Relaxed structures: I4/mmm Sr3Ti2O7(001) on Fm-3m CaF2(110)

4 cells of Sr3Ti2O7(001) on 3 of CaF2(110), with [1-10] along [001]; the film is strained by +4.5% and −1.5% in the plane and −0.7% along its normal. The learned potential PET-MAD placed the film on the substrate, for up to three pairs of terminations. DFT then relaxed up to 6 Å on each side of the interface, with the rest of the substrate held and the rest of the film rigid, and the same atoms of each slab alone.

The interface (30 Ca, 60 F, 56 O, 24 Sr and 16 Ti atoms), relaxed in r2SCAN+rVV10:
186
Lattice="0 5.4269 0 -11.5121 0 0 0 0 51.2" pbc="T T F"
F -11.509 1.426 6.853
F -7.672 1.426 6.853
F -3.835 1.426 6.853
F -11.509 4 6.861
F -7.671 4 6.861
F -3.834 4 6.861
Ca -9.591 2.713 7.04
Ca -5.753 2.713 7.04
Ca -1.916 2.713 7.04
Ca -11.511 0 8.711
Ca -7.673 0 8.711
Ca -3.836 0 8.711
F -9.591 1.349 8.815
F -5.754 1.349 8.815
F -1.917 1.349 8.815
F -9.591 4.078 8.816
F -5.754 4.078 8.816
F -1.916 4.078 8.816
F -11.511 1.355 10.698
F -7.673 1.355 10.698
F -3.836 1.355 10.698
Ca -9.593 2.713 10.734
Ca -5.755 2.713 10.734
Ca -1.918 2.713 10.734
F -7.674 4.071 10.699
F -3.836 4.071 10.699
F 0.001 4.071 10.699
Ca -7.675 0 12.628
Ca -3.837 0 12.628
Ca 0 0 12.628
F -9.593 1.357 12.628
F -5.756 1.357 12.628
F -1.919 1.357 12.628
F -9.593 4.07 12.628
F -5.756 4.07 12.628
F -1.919 4.07 12.628
F -7.675 1.357 14.547
F -3.837 1.357 14.547
F 0 1.357 14.547
Ca -9.593 2.713 14.547
Ca -5.756 2.713 14.547
Ca -1.919 2.713 14.547
F -7.675 4.07 14.547
F -3.837 4.07 14.547
F 0 4.07 14.547
Ca -7.675 0 16.465
Ca -3.837 0 16.465
Ca 0 0 16.465
F -9.593 1.357 16.465
F -5.756 1.357 16.465
F -1.919 1.357 16.465
F -9.593 4.07 16.465
F -5.756 4.07 16.465
F -1.919 4.07 16.465
F -7.675 1.357 18.384
F -3.837 1.357 18.384
F 0 1.357 18.384
Ca -9.593 2.713 18.384
Ca -5.756 2.713 18.384
Ca -1.919 2.713 18.384
F -7.675 4.07 18.384
F -3.837 4.07 18.384
F 0 4.07 18.384
Ca -0.001 0.02 20.264
F -5.749 1.327 20.313
F -9.619 1.383 20.306
F -1.896 1.38 20.307
F -5.751 4.031 20.346
F -9.556 4.093 20.288
F -1.957 4.083 20.296
Ca -7.662 5.415 20.298
Ca -3.844 5.413 20.3
F -0.004 4.167 22.089
F -7.753 1.27 22.192
F -3.741 1.261 22.21
F -0.003 1.5 22.226
Ca -9.611 2.79 22.227
Ca -1.899 2.775 22.245
Ca -5.754 2.532 22.319
F -7.657 3.957 22.261
F -3.842 3.953 22.276
F -5.755 0.91 23.892
Ca -11.488 0.448 24.115
F -9.911 4.213 24.133
Ca -7.749 5.2 24.09
Ca -3.762 5.19 24.103
F -9.368 1.445 24.218
F -1.558 4.211 24.165
F -2.16 1.435 24.302
F -5.758 3.824 24.335
O -11.475 1.34 26.372
O -8.312 4.572 26.445
O -3.148 4.472 26.464
O -5.615 1.487 26.631
Sr -8.811 1.716 26.615
Sr -0.31 4.111 26.568
Sr -3.045 1.658 26.697
Sr -5.797 4.262 26.767
O -10.16 3.1 28.193
Ti -0.096 1.508 28.335
O -1.509 2.835 28.269
Ti -8.703 4.376 28.341
O -1.339 0.114 28.398
O -9.939 0.373 28.433
Ti -5.883 1.577 28.441
O -7.288 2.878 28.404
Ti -3.03 4.347 28.44
O -4.365 3.031 28.514
O -7.096 0.166 28.604
O -4.223 0.316 28.623
O -11.497 1.63 30.301
O -8.689 4.268 30.345
Sr -0.014 4.285 30.348
Sr -8.66 1.612 30.372
Sr -2.922 1.625 30.405
O -5.749 1.656 30.427
Sr -5.817 4.305 30.422
O -2.772 4.274 30.373
O -10.072 0.243 32.298
O -7.192 0.242 32.298
O -4.316 0.243 32.298
O -1.436 0.242 32.298
Ti -11.509 1.601 32.33
Ti -5.753 1.601 32.33
O -10.07 2.956 32.298
O -7.194 2.956 32.298
O -4.314 2.956 32.298
O -1.438 2.956 32.298
Ti -8.631 4.314 32.33
Ti -2.875 4.314 32.33
Sr -8.63 1.601 34.07
Sr -2.874 1.601 34.07
Sr -11.508 4.315 34.07
Sr -5.752 4.315 34.07
O -11.51 1.6 34.271
O -5.754 1.6 34.271
O -8.632 4.314 34.271
O -2.876 4.314 34.271
O -8.631 1.598 36.543
O -2.875 1.598 36.543
O -11.509 4.311 36.543
O -5.753 4.311 36.543
Sr -11.509 1.601 36.743
Sr -5.753 1.601 36.743
Sr -8.631 4.315 36.743
Sr -2.875 4.315 36.743
O -10.07 0.242 38.516
O -7.194 0.241 38.515
O -4.314 0.242 38.516
O -1.438 0.241 38.515
Ti -8.631 1.6 38.484
Ti -2.875 1.6 38.484
O -10.072 2.955 38.515
O -7.192 2.955 38.516
O -4.316 2.955 38.515
O -1.435 2.955 38.516
Ti -11.509 4.314 38.484
Ti -5.753 4.314 38.484
Sr -11.496 1.603 40.423
O -8.636 1.597 40.438
Sr -5.74 1.603 40.423
O -2.88 1.597 40.438
Sr -8.618 4.317 40.423
O -5.758 4.311 40.438
Sr -2.862 4.317 40.423
O -0.002 4.311 40.438
O -10.071 0.24 42.392
O -7.191 0.244 42.392
O -4.315 0.24 42.392
O -1.435 0.244 42.392
Ti -8.604 1.606 42.434
Ti -2.848 1.606 42.434
O -10.069 2.958 42.392
O -7.193 2.954 42.392
O -4.313 2.958 42.392
O -1.437 2.954 42.392
Ti -11.482 4.319 42.434
Ti -5.726 4.319 42.434
Sr -11.482 1.605 44.104
Sr -5.726 1.605 44.104
Sr -8.604 4.319 44.104
Sr -2.848 4.319 44.104
O -8.642 1.597 44.323
O -2.886 1.597 44.323
O -5.764 4.311 44.323
O -0.008 4.311 44.323

The strained slab of I4/mmm Sr3Ti2O7(001) alone (56 O, 24 Sr and 16 Ti atoms), relaxed in r2SCAN+rVV10:
96
Lattice="0 5.4269 0 -11.5121 0 0 0 0 32" pbc="T T F"
O -11.444 1.604 7.083
O -5.688 1.603 7.083
O -8.564 4.321 7.083
O -2.808 4.321 7.082
Sr -8.717 1.606 7.297
Sr -2.962 1.606 7.296
Sr -5.842 4.318 7.297
Sr -0.086 4.318 7.296
O -10.045 0.25 9.02
O -7.167 0.247 9.021
O -1.411 0.247 9.021
O -4.288 0.25 9.019
Ti -5.821 1.605 8.978
Ti -0.065 1.605 8.978
O -10.057 2.973 9.016
O -7.179 2.95 9.018
O -4.302 2.974 9.016
O -1.424 2.95 9.018
Ti -8.699 4.32 8.978
Ti -2.943 4.319 8.978
O -11.473 1.606 10.962
Sr -8.665 1.605 10.98
O -5.717 1.606 10.962
Sr -2.909 1.605 10.98
O -8.596 4.318 10.962
Sr -5.786 4.318 10.98
O -2.84 4.319 10.962
Sr -0.03 4.319 10.979
O -10.057 0.248 12.89
O -7.177 0.247 12.89
O -4.301 0.248 12.89
O -1.421 0.247 12.89
Ti -11.494 1.606 12.922
Ti -5.738 1.606 12.922
O -10.055 2.961 12.89
O -7.179 2.961 12.89
O -4.299 2.961 12.89
O -1.423 2.961 12.89
Ti -8.616 4.319 12.922
Ti -2.86 4.319 12.922
Sr -8.615 1.606 14.662
Sr -2.859 1.606 14.662
Sr -11.493 4.32 14.662
Sr -5.737 4.32 14.662
O -11.495 1.605 14.863
O -5.739 1.605 14.863
O -8.617 4.319 14.863
O -2.861 4.319 14.863
O -8.616 1.603 17.135
O -2.86 1.603 17.135
O -11.494 4.316 17.135
O -5.738 4.316 17.135
Sr -11.494 1.606 17.336
Sr -5.738 1.606 17.336
Sr -8.616 4.319 17.336
Sr -2.86 4.319 17.336
O -10.055 0.247 19.108
O -7.179 0.246 19.107
O -4.298 0.247 19.108
O -1.423 0.246 19.107
Ti -8.616 1.605 19.076
Ti -2.86 1.605 19.076
O -10.057 2.96 19.107
O -7.177 2.96 19.108
O -4.301 2.96 19.107
O -1.421 2.96 19.108
Ti -11.494 4.318 19.076
Ti -5.738 4.318 19.076
Sr -11.481 1.608 21.015
O -8.621 1.602 21.031
Sr -5.725 1.608 21.015
O -2.865 1.602 21.031
O -11.499 4.316 21.031
Sr -8.603 4.321 21.015
O -5.743 4.316 21.031
Sr -2.847 4.321 21.015
O -10.056 0.245 22.984
O -7.176 0.249 22.985
O -4.3 0.245 22.984
O -1.42 0.249 22.985
Ti -8.589 1.61 23.026
Ti -2.833 1.61 23.026
O -10.054 2.962 22.985
O -7.178 2.959 22.984
O -4.298 2.962 22.985
O -1.422 2.959 22.984
Ti -11.467 4.324 23.026
Ti -5.711 4.324 23.026
Sr -11.467 1.61 24.696
Sr -5.711 1.61 24.696
Sr -8.589 4.323 24.696
Sr -2.833 4.323 24.696
O -8.627 1.602 24.915
O -2.871 1.602 24.915
O -11.505 4.315 24.915
O -5.749 4.315 24.915
